Relaxed structures from a DFT study of O on N's site in a stack of amorphous Ta2O5 between TiN(001) electrodes with 5.2 more O per nm²

They can include metastable forms and reference structures, such as a clean host or a free molecule. Learned potentials proposed many of the starting structures, and made any amorphous part.

A periodic cell (N64O113Ta40Ti65), relaxed in r2SCAN:
282
Lattice="10.79 0 0 0 10.79 0 -1.1909 1.031 29.9205" pbc="T T T"
Ti 9.656 1.357 0.049
Ti 10.457 7.918 0.027
Ti 7.978 9.63 -0.002
Ti 7.137 2.921 0.099
Ti 0.612 3.796 0.107
Ti 6.357 7.153 0.099
Ti 1.338 10.44 0.118
N 2.621 4.221 0.231
N 7.572 0.88 0.315
N 0.976 1.735 0.304
N 5.071 2.534 0.276
N 9.235 3.351 0.315
N 6.779 5.017 0.299
N 0.105 5.889 0.263
N 4.238 6.739 0.271
N 8.413 7.522 0.259
N 1.801 8.393 0.295
N 5.949 9.224 0.295
N 10.076 10.025 0.31
N 3.423 0.101 0.399
Ti 5.516 0.486 0.404
N 5.514 0.488 2.345
N 9.668 1.315 2.339
N 7.164 2.967 2.32
N 0.539 3.811 2.301
Ti 2.616 4.219 2.327
N 4.679 4.64 2.314
Ti 6.768 5.057 2.337
N 8.833 5.459 2.332
Ti 0.107 5.881 2.323
N 2.189 6.293 2.317
Ti 4.249 6.699 2.312
N 6.34 7.114 2.305
Ti 8.421 7.526 2.338
N 10.489 7.947 2.311
Ti 1.803 8.356 2.34
N 3.853 8.784 2.343
N 8.004 9.607 2.332
N 1.352 10.441 2.322
Ti 7.632 0.895 2.396
Ti 0.962 1.742 2.364
N 3.021 2.155 2.387
Ti 5.052 2.605 2.382
Ti 9.248 3.399 2.356
Ti 5.926 9.153 2.396
Ti 10.076 10.019 2.356
Ti 3.392 10.867 2.401
Ti 5.523 0.491 4.436
N 2.609 4.222 4.44
N 0.112 5.877 4.439
Ti 6.345 7.112 4.449
N 1.77 8.365 4.439
N 7.592 0.9 4.497
Ti 9.652 1.319 4.475
N 0.942 1.73 4.465
Ti 3.03 2.15 4.532
N 5.1 2.565 4.483
Ti 7.169 2.984 4.48
N 9.244 3.393 4.472
Ti 0.526 3.817 4.455
Ti 4.684 4.634 4.468
N 6.756 5.048 4.481
Ti 8.827 5.464 4.462
Ti 2.189 6.292 4.479
N 4.267 6.703 4.453
N 8.412 7.534 4.464
Ti 10.484 7.941 4.478
Ti 3.844 8.775 4.491
N 5.93 9.192 4.481
Ti 8.014 9.61 4.473
N 10.072 10.03 4.467
Ti 1.35 10.435 4.459
N 3.434 10.856 4.491
Ti 0.068 5.863 6.543
Ti 1.775 8.374 6.521
Ti 5.937 9.196 6.536
N 5.523 0.484 6.616
Ti 7.599 0.894 6.608
N 9.654 1.321 6.635
Ti 0.915 1.712 6.562
N 3.028 2.139 6.643
Ti 5.139 2.575 6.586
Ti 9.227 3.399 6.596
N 0.528 3.804 6.589
Ti 2.617 4.228 6.551
N 4.695 4.625 6.623
Ti 6.768 5.067 6.605
N 8.818 5.47 6.6
N 2.188 6.286 6.598
Ti 4.31 6.681 6.568
N 6.337 7.12 6.625
Ti 8.373 7.527 6.61
N 10.477 7.955 6.598
N 3.853 8.769 6.597
N 8.001 9.616 6.636
Ti 10.065 10.052 6.558
N 1.354 10.44 6.601
Ti 3.443 10.846 6.584
N 7.176 2.985 6.654
N 0.969 1.719 8.617
Ti 3.009 2.131 8.641
N 9.269 3.428 8.635
N 2.606 4.2 8.586
N 0.099 5.878 8.613
N 4.262 6.678 8.649
N 8.388 7.536 8.646
N 1.766 8.351 8.587
O 5.92 9.199 8.566
N 3.442 10.86 8.642
N 7.601 0.903 8.707
N 5.121 2.534 8.702
Ti 2.188 6.253 8.745
Ti -0.249 7.955 8.716
Ti 3.733 8.711 8.723
N 10.062 10.058 8.682
Ti 0.527 3.832 8.785
N 6.749 5.088 8.761
Ti 7.224 3.023 8.924
Ti 1.326 10.454 8.929
Ti 5.526 0.551 8.969
Ti 9.699 1.336 8.986
Ti 4.624 4.574 9.031
Ti 6.298 7.061 9.025
Ti 8.092 9.636 8.953
Ti 8.863 5.537 9.13
O 3.655 8.817 10.535
O 0.624 3.746 10.573
O 2.171 6.131 10.645
O -0.29 7.98 10.57
O 7.535 3.149 10.735
O 7.766 9.524 10.718
O 1.61 10.445 10.691
O 5.269 11.001 10.688
O 10.022 1.499 10.796
O 4.276 4.275 10.784
O 6.168 7.476 10.756
O 9.009 5.82 10.898
O 3.219 1.716 11.186
Ta 3.446 10.459 11.4
Ta 0.207 2.582 12.03
Ta 9.858 7.228 12.092
Ta 6.682 8.799 12.168
Ta 3.93 3.086 12.329
Ta 2.191 5.689 12.395
O 5.749 2.754 12.487
Ta 7.547 3.466 12.592
O 9.565 3.486 12.734
O 1.96 3.693 12.673
O 4.768 9.528 12.67
O 8.154 7.765 12.81
O 0.373 6.039 12.857
O 2.901 7.272 13.017
O -0.097 8.748 12.987
O 0.801 1.128 13.129
O 6.95 5.129 13.192
O 2.56 10.04 13.171
O 7.084 10.363 13.215
O 4.062 4.974 13.31
O 5.625 7.565 13.592
Ta 0.637 10.155 13.949
O 3.807 2.025 14.037
O 7.753 2.235 14.018
Ta 3.777 8.597 14.115
O 9.534 10.755 14.125
Ta 5.573 5.786 14.453
Ta 7.862 11.26 14.699
O 1.712 8.518 14.918
O 5.62 3.969 15.328
O 4.191 6.897 15.43
O 4.249 9.766 15.541
O 6.01 1.042 15.722
Ta 4.572 2.436 15.664
O 7.028 6.321 15.766
O 9.721 7.927 15.77
O 7.235 9.664 15.763
O 0.539 10.485 15.852
O 3.093 3.524 16.185
O 0.983 5.813 16.208
Ta 0.828 7.646 16.444
O 8.882 1.056 16.498
Ta 7.972 8.052 16.484
O 0.573 2.71 16.595
Ta 0.089 1.04 17.126
Ta 5.374 10.3 17.057
O 5.738 8.382 17.222
O 4.169 1.336 17.339
Ta 1.762 4.298 17.294
O 2.525 8.01 17.313
O 7.615 3.304 17.46
O 5.303 5.441 17.495
Ta 4.136 7.008 17.527
Ta 7.103 5.116 17.706
O 8.393 6.536 17.843
O 2.89 5.58 18.014
O 8.522 8.979 17.994
O 0.105 7.784 18.244
O 6.733 11.142 18.217
O 1.554 11.262 18.199
Ta 8.069 1.642 18.304
O 4.105 10.075 18.615
O 2.488 2.963 18.749
O 9.867 1.206 18.768
O 0.446 4.398 18.753
Ta 3.115 1.088 19.137
O 4.542 7.522 19.261
Ta 9.34 7.763 19.372
O 7.003 5.11 19.521
O 7.978 2.403 20.058
O 7.391 7.945 20.154
O 4.655 1.293 20.341
Ta 1.186 3.614 20.297
Ta 3.64 8.838 20.321
O 9.199 6.263 20.447
O 2.522 10.412 20.641
O 1.873 1.828 20.749
O 9.645 9.05 20.79
O 2.38 4.811 20.96
O 7.075 10.621 21.134
O -0.469 3.42 21.222
Ta 7.211 6.28 21.173
O 2.723 7.485 21.151
O 5.334 5.976 21.385
O 4.823 9.273 21.632
Ta 8.493 3.065 21.793
Ta 8.078 9.221 21.846
Ta 5.62 0.865 21.969
O 7.918 4.76 22.215
Ta 3.566 5.909 22.17
O 6.678 2.295 22.324
Ta 2.055 11.518 22.438
O 7.452 7.58 22.628
O 3.973 1.436 22.919
O 3.981 4.332 23.144
O 0.398 11.045 23.068
O 1.814 5.945 23.231
O 9.138 2.143 23.309
O 1.796 2.428 23.325
O 8.781 10.094 23.33
O 4.211 7.279 23.392
O 2.833 9.963 23.441
O 5.819 10.404 23.541
Ta 4.438 9.123 23.779
Ta 3.334 2.951 24.354
Ta 9.684 11.474 24.404
Ta 1.382 5.896 24.977
O 0.457 7.621 25.019
O 5.155 3.051 25.285
O 2.435 4.246 25.349
O -0.26 5.043 25.457
O 0.285 1.359 25.567
O 4.599 8.747 25.623
O 3.009 1.46 25.679
O 8.344 1.221 25.765
O 7.861 4.261 25.874
O 9.566 9.987 25.87
O 5.491 5.926 25.982
O 2.654 6.864 26.032
O 1.328 9.831 26.322
Ta 6.079 4.18 26.373
O 9.212 7.205 26.428
Ta -0.07 8.564 26.538
Ta 9.158 5.418 26.736
Ta 4.334 7.191 26.751
Ta 1.673 11.67 26.827
Ta 8.794 11.193 27.42
O 1.89 2.517 28.049
O 5.843 3.733 28.141
O 3.697 5.863 28.143
O 7.632 5.994 28.072
O 0.793 7.619 28.055
O 7.08 10.707 28.118
O -0.072 11.463 28.142
O 8.549 2.189 28.205
O -0.634 4.827 28.192
O 5.049 8.154 28.207
O 9.365 9.252 28.162
O 2.724 10.545 28.199
Ti 1.856 3.063 29.723
Ti 7.614 6.389 29.781
Ti 1.007 7.403 29.819
Ti 2.689 9.929 29.837
Ti 3.482 5.659 29.877

A periodic cell (N64O113Ta40Ti65), relaxed in r2SCAN:
282
Lattice="10.79 0 0 0 10.79 0 -1.1909 1.031 29.9205" pbc="T T T"
Ti 9.669 1.382 0.037
Ti 10.471 7.929 0.039
Ti 7.981 9.654 0.022
Ti 7.151 2.943 0.113
Ti 0.624 3.821 0.126
Ti 6.365 7.173 0.096
Ti 1.359 10.465 0.142
N 2.632 4.237 0.232
N 7.587 0.906 0.312
N 0.986 1.758 0.309
N 5.075 2.558 0.272
N 9.245 3.369 0.322
N 6.79 5.041 0.304
N 0.112 5.915 0.266
N 4.247 6.769 0.27
N 8.425 7.54 0.262
N 1.813 8.416 0.294
N 5.958 9.245 0.291
N 10.084 10.058 0.318
N 3.43 0.126 0.394
Ti 5.517 0.516 0.398
N 5.525 0.514 2.34
N 7.172 2.989 2.325
N 0.549 3.832 2.307
Ti 2.625 4.244 2.338
N 4.69 4.665 2.306
Ti 6.778 5.078 2.342
N 8.842 5.478 2.339
Ti 0.122 5.898 2.331
N 2.201 6.317 2.311
Ti 4.258 6.727 2.312
N 6.351 7.139 2.31
Ti 8.432 7.553 2.336
N 10.498 7.976 2.314
Ti 1.81 8.381 2.346
N 3.863 8.813 2.348
N 8.013 9.633 2.318
Ti 10.085 10.048 2.337
N 1.361 10.467 2.332
Ti 3.412 0.108 2.396
Ti 7.636 0.922 2.386
N 9.678 1.337 2.37
Ti 0.974 1.765 2.373
N 3.031 2.176 2.401
Ti 5.061 2.619 2.371
Ti 9.261 3.418 2.358
Ti 5.935 9.182 2.386
Ti 5.538 0.527 4.416
N 2.624 4.243 4.443
Ti 4.7 4.66 4.447
N 0.121 5.901 4.429
N 1.781 8.393 4.432
Ti 8.023 9.647 4.448
N 7.604 0.926 4.513
Ti 9.664 1.335 4.542
N 0.961 1.75 4.474
N 5.11 2.593 4.5
Ti 7.18 3.006 4.481
N 9.255 3.412 4.477
Ti 0.533 3.832 4.459
N 6.765 5.07 4.48
Ti 8.827 5.474 4.467
Ti 2.213 6.327 4.473
N 4.28 6.731 4.454
Ti 6.351 7.134 4.457
N 8.421 7.558 4.463
Ti 10.49 7.971 4.494
Ti 3.858 8.811 4.503
N 5.944 9.219 4.479
N 10.077 10.055 4.485
Ti 1.359 10.459 4.474
N 3.45 10.88 4.505
Ti 3.052 2.158 4.556
N 5.539 0.51 6.542
Ti 2.664 4.252 6.545
Ti 0.079 5.863 6.51
Ti 1.776 8.399 6.499
Ti 5.994 9.262 6.546
Ti 0.977 1.75 6.571
Ti 9.226 3.41 6.612
N 0.551 3.822 6.596
N 4.702 4.668 6.578
Ti 6.758 5.085 6.593
N 8.831 5.474 6.585
N 2.196 6.314 6.575
Ti 4.326 6.7 6.586
Ti 8.377 7.57 6.612
N 10.478 7.97 6.565
N 3.871 8.792 6.588
N 8.004 9.645 6.561
N 1.367 10.463 6.595
Ti 3.543 10.886 6.625
Ti 7.543 0.89 6.69
N 9.664 1.353 6.66
N 3.065 2.158 6.657
Ti 5.141 2.601 6.667
N 7.175 3.009 6.68
N 6.354 7.149 6.653
Ti 10.007 10.07 6.653
N 1.764 8.385 8.55
N 1.013 1.74 8.628
N 9.299 3.447 8.633
N 2.625 4.253 8.607
N 0.1 5.889 8.6
N 4.254 6.697 8.646
N 8.435 7.392 8.602
Ti -0.308 7.932 8.602
O 5.904 9.135 8.559
N 7.629 1.071 8.732
Ti 9.75 1.407 8.745
Ti 3.1 2.097 8.665
N 5.075 2.817 8.723
Ti 2.145 6.339 8.693
Ti 3.749 8.745 8.661
N 3.382 10.843 8.697
Ti 0.585 3.863 8.754
N 6.762 5.143 8.776
N 10.149 10.1 8.788
Ti 1.433 10.466 8.776
Ti 7.092 3.064 8.899
Ti 6.491 7.11 8.905
Ti 8.918 5.481 9.044
Ti 4.48 4.683 9.167
Ti 6.814 10.412 9.693
O -0.391 8.066 10.53
O 3.617 8.722 10.525
O 0.603 3.673 10.586
O 2.008 6.281 10.578
O 7.559 3.212 10.725
O 6.375 7.75 10.728
Ti 10.074 10.046 10.715
O 1.448 10.346 10.668
O 5.433 10.761 10.751
O 10.083 1.258 10.906
O 9.116 5.81 10.913
O 8.147 9.791 10.874
O 3.885 4.486 11.005
O 3.28 1.623 11.157
Ta 3.461 10.344 11.332
Ta 0.205 2.57 12.052
Ta 9.881 7.1 12.059
Ta 2.329 5.614 12.23
O 5.694 2.794 12.365
Ta 3.865 2.972 12.367
Ta 6.657 8.644 12.37
Ta 7.525 3.462 12.565
O 9.545 3.452 12.744
O 1.919 3.647 12.721
O -0.201 9.035 12.666
O 4.702 9.46 12.706
O 0.502 6.1 12.832
O 3.055 7.155 12.929
O 8.257 7.677 12.884
O 2.502 9.991 13.096
O 0.849 1.147 13.208
O 6.912 5.104 13.21
O 7.067 10.296 13.252
O 4.094 4.861 13.459
O 5.696 7.512 13.64
Ta 0.604 10.175 13.932
O 7.649 2.182 13.958
O 3.814 1.969 14.059
Ta 3.651 8.571 14.12
O 9.518 10.811 14.136
Ta 5.522 5.679 14.506
Ta 7.822 11.246 14.72
O 1.631 8.457 14.767
O 5.681 3.908 15.417
O 4.171 6.873 15.41
O 4.212 9.723 15.53
O 5.986 0.999 15.73
Ta 4.559 2.408 15.707
O 9.683 7.905 15.709
O 7.029 6.269 15.811
O 7.211 9.625 15.769
O 0.504 10.381 15.87
O 3.081 3.509 16.174
O 0.908 5.772 16.196
Ta 0.768 7.607 16.411
O 8.843 1.031 16.493
Ta 7.95 8.009 16.479
O 0.559 2.649 16.578
Ta 0.067 0.978 17.119
Ta 5.348 10.253 17.06
O 2.486 7.996 17.189
O 5.71 8.348 17.226
O 4.151 1.327 17.343
Ta 1.709 4.26 17.272
O 7.609 3.276 17.482
O 5.266 5.43 17.493
Ta 4.087 6.977 17.508
Ta 7.08 5.092 17.686
O 8.39 6.498 17.845
O 2.829 5.566 17.974
O 8.516 8.942 17.978
O 0.085 7.739 18.199
O 6.702 11.11 18.215
O 1.54 11.245 18.185
Ta 8.045 1.606 18.315
O 4.068 10.056 18.603
O 2.462 2.949 18.735
O 0.412 4.365 18.734
O 9.845 1.144 18.755
Ta 3.093 1.08 19.15
O 4.447 7.508 19.24
Ta 9.322 7.724 19.37
O 6.972 5.106 19.506
O 7.975 2.365 20.062
O 7.388 7.916 20.131
O 4.639 1.263 20.331
Ta 1.168 3.608 20.292
Ta 3.604 8.839 20.335
O 9.191 6.23 20.444
O 2.484 10.409 20.629
O 1.869 1.832 20.748
O 9.648 9.017 20.776
O 2.353 4.82 20.942
O 7.07 10.586 21.134
O -0.483 3.409 21.215
Ta 7.183 6.26 21.163
O 2.689 7.498 21.174
O 5.309 5.987 21.374
O 4.798 9.291 21.628
Ta 8.477 3.045 21.8
Ta 8.093 9.205 21.85
Ta 5.605 0.826 21.973
O 7.884 4.738 22.204
Ta 3.539 5.903 22.178
O 6.672 2.255 22.315
Ta 2.038 11.515 22.448
O 7.448 7.566 22.612
O 3.972 1.427 22.912
O 3.967 4.328 23.13
O 0.38 11.047 23.059
O 1.8 5.939 23.232
O 9.128 2.144 23.316
O 1.794 2.422 23.326
O 8.78 10.085 23.328
O 4.202 7.277 23.389
O 2.813 9.963 23.446
O 5.807 10.385 23.551
Ta 4.415 9.115 23.801
Ta 3.333 2.944 24.365
Ta 9.674 11.473 24.426
Ta 1.372 5.899 24.985
O 0.46 7.625 25.027
O 5.152 3.057 25.279
O 2.433 4.242 25.342
O -0.262 5.047 25.471
O 0.282 1.358 25.56
O 4.56 8.747 25.635
O 3.002 1.463 25.679
O 8.34 1.228 25.77
O 7.863 4.268 25.887
O 9.558 9.99 25.876
O 5.493 5.932 25.988
O 2.654 6.848 26.035
O 1.322 9.841 26.325
Ta 6.08 4.183 26.376
O 9.216 7.216 26.434
Ta -0.069 8.568 26.552
Ta 9.155 5.429 26.757
Ta 4.328 7.176 26.778
Ta 1.668 11.675 26.842
Ta 8.803 11.2 27.434
O 1.892 2.538 28.039
O 5.844 3.751 28.142
O 7.637 6.011 28.081
O 0.801 7.634 28.059
O 7.096 10.726 28.13
O -0.063 11.482 28.147
O 8.562 2.211 28.2
O -0.628 4.847 28.204
O 3.701 5.882 28.16
O 5.068 8.168 28.204
O 9.378 9.27 28.17
O 2.729 10.563 28.195
Ti 1.858 3.091 29.712
Ti 7.621 6.413 29.791
Ti 1.022 7.429 29.832
Ti 2.695 9.948 29.839
Ti 3.487 5.673 29.91

A periodic cell (N64O113Ta40Ti65), relaxed in r2SCAN:
282
Lattice="10.79 0 0 0 10.79 0 -1.1909 1.031 29.9205" pbc="T T T"
Ti 10.439 7.919 0.045
Ti 9.635 1.357 0.066
Ti 7.13 2.93 0.128
Ti 0.596 3.79 0.141
Ti 6.361 7.14 0.106
Ti 1.323 10.447 0.149
N 2.607 4.219 0.249
N 7.552 0.877 0.331
N 0.962 1.733 0.317
N 5.049 2.541 0.296
N 9.212 3.347 0.332
N 6.761 5.024 0.316
N 0.092 5.896 0.28
N 4.219 6.743 0.304
N 8.39 7.521 0.275
N 1.793 8.394 0.308
N 5.935 9.226 0.296
N 10.05 10.024 0.327
N 3.411 0.098 0.409
Ti 5.497 0.5 0.418
N 7.144 2.963 2.341
N 0.521 3.809 2.318
N 4.661 4.646 2.345
N 8.812 5.459 2.345
Ti 0.089 5.888 2.349
N 2.174 6.294 2.338
Ti 4.224 6.705 2.306
N 6.318 7.119 2.338
N 10.468 7.947 2.324
Ti 5.901 9.145 2.347
N 1.335 10.439 2.33
N 5.496 0.478 2.37
Ti 7.611 0.873 2.425
N 9.648 1.312 2.355
Ti 0.942 1.731 2.387
N 3.005 2.152 2.407
Ti 5.044 2.598 2.4
Ti 9.218 3.394 2.38
Ti 2.609 4.222 2.356
Ti 6.742 5.065 2.361
Ti 8.4 7.535 2.367
Ti 1.777 8.358 2.357
N 3.841 8.782 2.377
N 7.976 9.606 2.366
Ti 10.059 10.021 2.374
Ti 3.382 10.859 2.42
N 0.086 5.879 4.447
N 5.906 9.187 4.432
Ti 5.507 0.431 4.498
N 7.566 0.89 4.513
Ti 9.639 1.31 4.496
N 0.931 1.724 4.477
Ti 3.02 2.156 4.545
N 5.083 2.562 4.497
Ti 7.142 2.972 4.498
N 9.222 3.385 4.482
Ti 0.514 3.811 4.457
N 2.593 4.224 4.462
Ti 4.66 4.65 4.503
N 6.734 5.052 4.499
Ti 8.813 5.458 4.475
Ti 2.165 6.298 4.515
N 4.25 6.712 4.488
N 8.379 7.532 4.473
Ti 10.443 7.946 4.487
N 1.761 8.369 4.457
N 10.041 10.026 4.476
Ti 1.355 10.433 4.462
N 3.426 10.856 4.505
Ti 6.3 7.163 4.561
Ti 3.885 8.78 4.569
Ti 7.925 9.591 4.556
Ti 0.039 5.853 6.538
Ti 1.688 8.388 6.548
N 5.487 0.573 6.639
Ti 7.538 0.848 6.603
Ti 0.905 1.699 6.569
Ti 5.118 2.602 6.598
Ti 9.213 3.38 6.598
N 0.511 3.796 6.599
Ti 2.597 4.216 6.567
Ti 6.779 5.009 6.618
N 8.799 5.46 6.607
N 2.155 6.288 6.613
Ti 4.287 6.721 6.642
Ti 8.33 7.568 6.583
N 10.433 7.95 6.598
N 3.758 8.767 6.574
Ti 10.079 10.068 6.563
N 1.356 10.441 6.612
Ti 3.497 10.83 6.585
N 9.637 1.309 6.655
N 3.016 2.134 6.652
N 7.164 2.958 6.668
N 4.665 4.646 6.662
N 6.337 7.054 6.661
N 8.044 9.629 6.651
N 0.951 1.706 8.623
Ti 3.007 2.119 8.647
N 9.264 3.414 8.629
N 2.592 4.196 8.609
N 0.063 5.869 8.629
N 1.732 8.359 8.566
Ti 3.861 8.823 8.568
O 5.867 9.175 8.647
N 7.583 0.9 8.714
N 6.75 5.087 8.716
Ti 2.06 6.269 8.655
Ti 6.383 7.117 8.688
N 8.376 7.522 8.654
Ti -0.339 7.975 8.7
N 10.043 10.054 8.677
N 3.431 10.852 8.657
N 5.105 2.556 8.754
Ti 0.513 3.8 8.776
N 4.23 6.708 8.783
Ti 7.98 9.628 8.79
Ti 5.524 0.507 8.873
Ti 9.674 1.297 8.921
Ti 7.21 3 8.89
Ti 4.621 4.548 8.908
Ti 1.319 10.421 8.904
Ti 8.864 5.518 9.125
O 3.614 8.739 10.531
O 0.617 3.741 10.585
O -0.3 8.005 10.57
O 7.597 3.212 10.709
O 2.154 6.134 10.686
Ti 4.199 6.932 10.741
O 7.676 9.448 10.666
O 1.653 10.457 10.678
O 5.246 10.98 10.658
O 9.976 1.469 10.797
O 4.32 4.643 10.848
O 9.028 5.822 10.931
O 5.96 7.371 10.857
O 3.252 1.786 11.179
Ta 3.477 10.516 11.36
Ta 0.168 2.533 11.97
Ta 9.829 7.246 12.068
Ta 6.724 8.893 12.161
Ta 3.997 3.185 12.282
O 5.784 2.8 12.356
Ta 7.597 3.517 12.546
Ta 2.124 5.67 12.467
O 4.774 9.515 12.611
O 9.59 3.492 12.749
O 1.989 3.743 12.652
O 3.232 7.221 12.697
O 8.163 7.798 12.802
O 0.384 6.136 12.956
O -0.103 8.803 12.962
O 0.868 1.146 13.104
O 2.597 10.057 13.143
O 6.943 5.157 13.174
O 7.108 10.396 13.225
O 4.076 4.957 13.415
O 5.684 7.599 13.647
Ta 0.671 10.174 13.902
O 3.895 2.119 13.978
O 7.719 2.257 13.968
Ta 3.788 8.602 14.106
O 9.582 10.852 14.103
Ta 5.61 5.827 14.462
Ta 7.909 0.527 14.708
O 1.808 8.4 14.782
O 5.708 3.983 15.374
O 4.165 6.91 15.401
O 4.322 9.773 15.466
Ta 4.627 2.475 15.638
O 6.048 1.061 15.716
O 9.742 7.92 15.731
O 7.291 9.687 15.743
O 7.061 6.33 15.77
O 0.587 10.363 15.835
O 3.136 3.542 16.166
O 0.999 5.811 16.176
Ta 0.846 7.644 16.392
O 8.918 1.059 16.474
O 0.64 2.657 16.549
Ta 8.001 8.07 16.465
Ta 5.411 10.331 17.048
Ta 0.141 0.994 17.082
O 5.75 8.404 17.188
O 4.203 1.343 17.309
Ta 1.792 4.292 17.274
O 2.533 8.048 17.259
O 7.667 3.306 17.464
O 5.317 5.482 17.476
Ta 4.142 7.036 17.504
Ta 7.117 5.119 17.675
O 8.41 6.532 17.826
O 2.892 5.602 17.985
O 8.566 8.977 17.976
O 0.129 7.741 18.193
O 6.778 11.142 18.197
O 1.599 11.251 18.156
Ta 8.12 1.647 18.3
O 4.135 10.09 18.59
O 9.929 1.213 18.724
O 2.521 2.969 18.724
O 0.455 4.368 18.711
Ta 3.149 1.099 19.121
O 4.544 7.543 19.236
Ta 9.372 7.731 19.352
O 7.009 5.107 19.492
O 8.018 2.367 20.056
O 7.422 7.923 20.124
O 4.674 1.28 20.328
Ta 1.189 3.61 20.276
Ta 3.645 8.85 20.314
O 9.224 6.238 20.427
O 2.522 10.418 20.604
O 1.889 1.833 20.721
O 9.681 9.026 20.762
O 2.373 4.817 20.939
Ta 7.211 6.267 21.149
O 2.733 7.495 21.135
O 7.086 10.585 21.14
O -0.458 3.414 21.209
O 5.337 5.981 21.371
O 4.815 9.304 21.63
Ta 8.505 3.05 21.8
Ta 8.12 9.201 21.831
Ta 5.624 0.833 21.974
O 7.915 4.746 22.193
Ta 3.56 5.906 22.167
O 6.696 2.26 22.307
Ta 2.049 11.518 22.422
O 7.478 7.566 22.602
O 3.979 1.433 22.9
O 0.39 11.055 23.04
O 3.975 4.333 23.132
O 1.811 5.955 23.216
O 9.147 2.148 23.32
O 1.8 2.422 23.305
O 8.798 10.079 23.321
O 4.215 7.284 23.374
O 2.817 9.966 23.429
O 5.805 10.398 23.563
Ta 4.417 9.122 23.795
Ta 3.33 2.944 24.355
Ta 9.685 11.466 24.418
Ta 1.356 5.896 24.964
O 0.443 7.622 25.024
O 5.141 3.062 25.291
O 2.412 4.237 25.321
O -0.278 5.044 25.466
O 0.29 1.348 25.555
O 4.541 8.736 25.632
O 2.997 1.462 25.678
O 8.353 1.229 25.768
O 7.847 4.261 25.901
O 9.555 9.985 25.877
O 5.474 5.929 26.009
O 2.632 6.831 26.028
O 1.315 9.831 26.333
Ta 6.066 4.181 26.396
O 9.208 7.206 26.447
Ta -0.08 8.561 26.555
Ta 9.147 5.418 26.765
Ta 4.299 7.175 26.78
Ta 1.667 11.67 26.843
Ta 8.795 11.197 27.433
O 1.88 2.516 28.056
O 7.624 5.998 28.091
O 0.786 7.621 28.067
O 7.072 10.708 28.117
O -0.082 11.47 28.147
O 8.53 2.189 28.219
O 5.821 3.736 28.16
O -0.646 4.829 28.215
O 3.663 5.876 28.169
O 5.022 8.159 28.216
O 9.357 9.257 28.175
O 2.717 10.549 28.199
Ti 1.833 3.064 29.735
Ti 7.606 6.39 29.806
Ti 0.979 7.4 29.837
Ti 2.663 9.935 29.84
Ti 3.457 5.645 29.914
Ti 6.772 10.667 29.911
